Relaxed surfaces of La2NiBi (Pnma)

Miller indices refer to the conventional cell with roughly a = 8.5 Å, b = 4.6 Å, c = 12.0 Å. A slab's termination, or an adsorbate's site, needn't be the most stable one. Unless it was free, the lattice is the bulk crystal's, which may come from another functional.

A (101) slab (8 Bi, 16 La and 8 Ni atoms), relaxed in r2SCAN:
32
Lattice="4.6434 0 0 0 14.6472 0 0 0 29.2525" pbc="T T F"
Bi 1.161 14.307 7.96
La 3.483 6.436 9.075
La 3.483 1.629 9.377
La 3.483 12.817 9.704
Bi 1.161 4.135 10.017
La 1.161 9.36 10.101
Ni 1.161 14.545 10.708
Ni 1.161 6.878 10.888
Ni 3.483 7.806 11.364
Ni 3.483 0.109 11.701
La 3.483 5.186 12.299
Bi 3.483 10.438 12.381
La 1.161 1.826 12.682
La 1.161 12.903 12.805
La 1.161 8.169 13.435
Bi 3.483 0.06 14.538
Bi 1.161 4.763 14.715
La 3.483 11.301 15.818
La 3.483 6.566 16.447
La 3.483 2.996 16.571
Bi 1.161 9.032 16.872
La 1.161 14.283 16.953
Ni 1.161 4.714 17.551
Ni 1.161 11.664 17.889
Ni 3.483 12.592 18.365
Ni 3.483 4.925 18.544
Bi 3.483 0.687 19.235
La 3.483 10.11 19.151
La 1.161 6.653 19.549
La 1.161 3.193 19.875
La 1.161 13.034 20.178
Bi 3.483 5.163 21.293

A (101) slab with C added as an adsorbate (16 Bi, 1 C, 32 La and 16 Ni atoms, net moment 1.9 μB), relaxed in r2SCAN with the first 32 atoms held:
65
Lattice="9.2869 0 0 0 14.6472 0 0 0 29.2525" pbc="T T F"
Bi 1.161 14.307 6.71
Bi 5.804 14.307 6.71
La 3.483 6.436 7.825
La 8.126 6.436 7.825
La 3.483 1.629 8.127
La 8.126 1.629 8.127
La 3.483 12.817 8.454
La 8.126 12.817 8.454
Bi 1.161 4.135 8.767
Bi 5.804 4.135 8.767
La 1.161 9.36 8.851
La 5.804 9.36 8.851
Ni 1.161 14.545 9.458
Ni 5.804 14.545 9.458
Ni 1.161 6.878 9.638
Ni 5.804 6.878 9.638
Ni 3.483 7.806 10.114
Ni 8.126 7.806 10.114
Ni 3.483 0.109 10.451
Ni 8.126 0.109 10.451
La 3.483 5.186 11.049
La 8.126 5.186 11.049
Bi 3.483 10.438 11.131
Bi 8.126 10.438 11.131
La 1.161 1.826 11.432
La 5.804 1.826 11.432
La 1.161 12.903 11.555
La 5.804 12.903 11.555
La 1.161 8.169 12.185
La 5.804 8.169 12.185
Bi 3.483 0.06 13.288
Bi 8.126 0.06 13.288
Bi 1.16 4.765 13.451
Bi 5.803 4.763 13.456
La 3.464 11.33 14.626
La 8.153 11.329 14.638
La 3.487 6.585 15.17
La 8.124 6.584 15.183
La 3.48 3.023 15.331
La 8.123 3.022 15.311
Bi 1.163 9.018 15.548
Bi 5.811 9.081 15.611
La 5.8 14.357 15.697
La 1.166 14.235 15.771
Ni 1.161 4.738 16.309
Ni 5.808 4.706 16.299
Ni 5.811 11.743 16.611
Ni 1.162 11.609 16.748
Ni 3.52 12.689 17.09
Ni 8.094 12.681 17.091
Ni 3.468 4.972 17.297
Ni 8.143 5.03 17.276
Bi 3.458 0.754 17.993
Bi 8.154 0.752 17.985
La 3.318 10.033 18.071
La 8.325 9.991 18.099
La 5.736 6.705 18.206
La 1.237 6.837 18.397
La 1.142 3.337 18.629
La 5.819 3.263 18.637
C 1.168 10.585 18.82
La 5.814 13.133 18.829
La 1.163 12.889 19.113
Bi 8.112 5.413 19.994
Bi 3.499 5.218 20.066

A (101) slab with C added as an adsorbate (16 Bi, 1 C, 32 La and 16 Ni atoms, net moment 2.1 μB), relaxed in r2SCAN with the first 32 atoms held:
65
Lattice="9.2869 0 0 0 14.6472 0 0 0 29.2525" pbc="T T F"
Bi 1.161 14.307 6.71
Bi 5.804 14.307 6.71
La 3.483 6.436 7.825
La 8.126 6.436 7.825
La 3.483 1.629 8.127
La 8.126 1.629 8.127
La 3.483 12.817 8.454
La 8.126 12.817 8.454
Bi 1.161 4.135 8.767
Bi 5.804 4.135 8.767
La 1.161 9.36 8.851
La 5.804 9.36 8.851
Ni 1.161 14.545 9.458
Ni 5.804 14.545 9.458
Ni 1.161 6.878 9.638
Ni 5.804 6.878 9.638
Ni 3.483 7.806 10.114
Ni 8.126 7.806 10.114
Ni 3.483 0.109 10.451
Ni 8.126 0.109 10.451
La 3.483 5.186 11.049
La 8.126 5.186 11.049
Bi 3.483 10.438 11.131
Bi 8.126 10.438 11.131
La 1.161 1.826 11.432
La 5.804 1.826 11.432
La 1.161 12.903 11.555
La 5.804 12.903 11.555
La 1.161 8.169 12.185
La 5.804 8.169 12.185
Bi 3.483 0.06 13.288
Bi 8.126 0.06 13.288
Bi 1.159 4.766 13.444
Bi 5.806 4.766 13.444
La 8.126 11.331 14.575
La 3.482 11.338 14.683
La 8.125 6.555 15.132
La 3.483 6.564 15.168
La 3.483 3.014 15.263
La 8.126 2.979 15.301
Bi 1.152 9.045 15.672
Bi 5.812 9.046 15.673
La 1.198 14.283 15.757
La 5.768 14.285 15.757
Ni 1.155 4.725 16.27
Ni 5.809 4.726 16.269
Ni 1.105 11.687 16.644
Ni 5.86 11.688 16.643
Ni 8.126 12.666 17.131
Ni 3.483 5.02 17.237
Ni 3.482 12.597 17.161
Ni 8.125 4.938 17.285
Bi 3.482 0.809 17.94
La 8.128 10.278 17.86
Bi 8.127 0.711 17.984
La 1.063 6.645 18.235
La 5.901 6.644 18.234
La 3.481 10.089 18.173
La 1.161 3.225 18.611
La 5.805 3.223 18.612
La 1.453 13.138 19.249
La 5.515 13.141 19.246
C 3.485 12.054 19.323
Bi 3.482 5.38 19.963
Bi 8.126 5.13 20.067

A (101) slab with C added as an adsorbate (16 Bi, 1 C, 32 La and 16 Ni atoms, net moment 3 μB), relaxed in r2SCAN with the first 32 atoms held:
65
Lattice="9.2869 0 0 0 14.6472 0 0 0 29.2525" pbc="T T F"
Bi 1.161 14.307 6.71
Bi 5.804 14.307 6.71
La 3.483 6.436 7.825
La 8.126 6.436 7.825
La 3.483 1.629 8.127
La 8.126 1.629 8.127
La 3.483 12.817 8.454
La 8.126 12.817 8.454
Bi 1.161 4.135 8.767
Bi 5.804 4.135 8.767
La 1.161 9.36 8.851
La 5.804 9.36 8.851
Ni 1.161 14.545 9.458
Ni 5.804 14.545 9.458
Ni 1.161 6.878 9.638
Ni 5.804 6.878 9.638
Ni 3.483 7.806 10.114
Ni 8.126 7.806 10.114
Ni 3.483 0.109 10.451
Ni 8.126 0.109 10.451
La 3.483 5.186 11.049
La 8.126 5.186 11.049
Bi 3.483 10.438 11.131
Bi 8.126 10.438 11.131
La 1.161 1.826 11.432
La 5.804 1.826 11.432
La 1.161 12.903 11.555
La 5.804 12.903 11.555
La 1.161 8.169 12.185
La 5.804 8.169 12.185
Bi 3.483 0.06 13.288
Bi 8.126 0.06 13.288
Bi 1.174 4.791 13.482
Bi 5.791 4.791 13.482
La 3.483 11.308 14.601
La 8.126 11.338 14.564
La 8.126 6.548 15.218
La 3.483 2.967 15.265
La 3.483 6.682 15.288
La 8.126 2.992 15.361
Bi 1.119 9.027 15.565
Bi 5.847 9.027 15.565
La 1.157 14.261 15.725
La 5.808 14.261 15.725
Ni 1.192 4.625 16.381
Ni 5.773 4.625 16.381
Ni 1.164 11.629 16.661
Ni 5.802 11.629 16.661
Ni 3.483 12.498 17.101
Ni 8.126 12.597 17.122
Ni 8.126 4.904 17.298
Ni 3.483 5.021 17.392
C 3.483 6.819 17.928
La 3.483 9.82 17.89
La 8.126 10.114 17.869
Bi 3.483 0.652 17.976
Bi 8.126 0.671 18
La 1.029 6.922 18.471
La 5.936 6.922 18.471
La 1.219 3.207 18.599
La 5.746 3.207 18.599
La 1.195 12.97 18.933
La 5.77 12.97 18.933
Bi 8.126 5.013 20.049
Bi 3.483 5.505 20.069

A (101) slab with CH3 added as an adsorbate (16 Bi, 1 C, 3 H, 32 La and 16 Ni atoms, net moment 0.3 μB), relaxed in r2SCAN with the first 32 atoms held:
68
Lattice="9.2869 0 0 0 14.6472 0 0 0 29.2525" pbc="T T F"
Bi 1.161 14.307 6.71
Bi 5.804 14.307 6.71
La 3.483 6.436 7.825
La 8.126 6.436 7.825
La 3.483 1.629 8.127
La 8.126 1.629 8.127
La 3.483 12.817 8.454
La 8.126 12.817 8.454
Bi 1.161 4.135 8.767
Bi 5.804 4.135 8.767
La 1.161 9.36 8.851
La 5.804 9.36 8.851
Ni 1.161 14.545 9.458
Ni 5.804 14.545 9.458
Ni 1.161 6.878 9.638
Ni 5.804 6.878 9.638
Ni 3.483 7.806 10.114
Ni 8.126 7.806 10.114
Ni 3.483 0.109 10.451
Ni 8.126 0.109 10.451
La 3.483 5.186 11.049
La 8.126 5.186 11.049
Bi 3.483 10.438 11.131
Bi 8.126 10.438 11.131
La 1.161 1.826 11.432
La 5.804 1.826 11.432
La 1.161 12.903 11.555
La 5.804 12.903 11.555
La 1.161 8.169 12.185
La 5.804 8.169 12.185
Bi 3.483 0.06 13.288
Bi 8.126 0.06 13.288
Bi 1.158 4.767 13.463
Bi 5.808 4.767 13.463
La 3.484 11.313 14.556
La 8.127 11.303 14.583
La 3.483 6.559 15.184
La 8.127 6.567 15.195
La 3.483 3.002 15.316
La 8.127 3.004 15.322
Bi 1.168 9.038 15.65
Bi 5.798 9.037 15.649
La 1.129 14.308 15.699
La 5.837 14.308 15.699
Ni 1.157 4.718 16.302
Ni 5.809 4.718 16.301
Ni 1.169 11.697 16.686
Ni 5.798 11.696 16.687
Ni 3.484 12.657 16.936
Ni 8.127 12.602 17.115
Ni 3.483 4.89 17.3
Ni 8.127 4.966 17.286
La 8.126 10.146 17.891
Bi 8.128 0.643 18.048
Bi 3.483 0.727 17.952
La 3.484 10.21 17.958
La 1.246 6.643 18.296
La 5.721 6.642 18.295
La 1.128 3.194 18.63
La 5.839 3.194 18.63
La 1.282 13.048 18.97
La 5.686 13.052 18.972
Bi 8.127 5.275 20.012
Bi 3.483 5.05 20.075
C 3.477 11.742 20.331
H 2.618 11.181 20.747
H 4.336 11.175 20.736
H 3.481 12.69 20.899

A (101) slab with CH3 added as an adsorbate (16 Bi, 1 C, 3 H, 32 La and 16 Ni atoms, net moment 0.6 μB), relaxed in r2SCAN with the first 32 atoms held:
68
Lattice="9.2869 0 0 0 14.6472 0 0 0 29.2525" pbc="T T F"
Bi 1.161 14.307 6.71
Bi 5.804 14.307 6.71
La 3.483 6.436 7.825
La 8.126 6.436 7.825
La 3.483 1.629 8.127
La 8.126 1.629 8.127
La 3.483 12.817 8.454
La 8.126 12.817 8.454
Bi 1.161 4.135 8.767
Bi 5.804 4.135 8.767
La 1.161 9.36 8.851
La 5.804 9.36 8.851
Ni 1.161 14.545 9.458
Ni 5.804 14.545 9.458
Ni 1.161 6.878 9.638
Ni 5.804 6.878 9.638
Ni 3.483 7.806 10.114
Ni 8.126 7.806 10.114
Ni 3.483 0.109 10.451
Ni 8.126 0.109 10.451
La 3.483 5.186 11.049
La 8.126 5.186 11.049
Bi 3.483 10.438 11.131
Bi 8.126 10.438 11.131
La 1.161 1.826 11.432
La 5.804 1.826 11.432
La 1.161 12.903 11.555
La 5.804 12.903 11.555
La 1.161 8.169 12.185
La 5.804 8.169 12.185
Bi 3.483 0.06 13.288
Bi 8.126 0.06 13.288
Bi 1.161 4.768 13.468
Bi 5.804 4.759 13.467
La 3.516 11.302 14.567
La 8.093 11.302 14.567
La 3.5 6.556 15.192
La 8.108 6.556 15.192
La 3.484 2.992 15.313
La 8.125 2.992 15.313
Bi 1.161 9.036 15.603
Bi 5.804 9.025 15.71
La 1.161 14.326 15.698
La 5.804 14.294 15.718
Ni 1.161 4.707 16.291
Ni 5.804 4.717 16.315
Ni 1.161 11.737 16.475
Ni 5.804 11.678 16.67
Ni 3.478 12.571 17.135
Ni 8.13 12.571 17.135
Ni 3.481 4.922 17.299
Ni 8.127 4.922 17.299
La 3.361 10.109 17.931
La 8.248 10.109 17.931
Bi 3.485 0.667 18.012
Bi 8.124 0.667 18.012
La 1.161 6.575 18.25
La 5.804 6.647 18.34
La 1.161 3.152 18.634
La 5.804 3.176 18.624
La 1.161 12.934 18.907
La 5.804 13.025 18.923
C 1.161 10.353 20.013
Bi 3.476 5.145 20.05
Bi 8.132 5.145 20.05
H 0.308 9.688 20.254
H 2.013 9.688 20.254
H 1.161 11.019 20.896
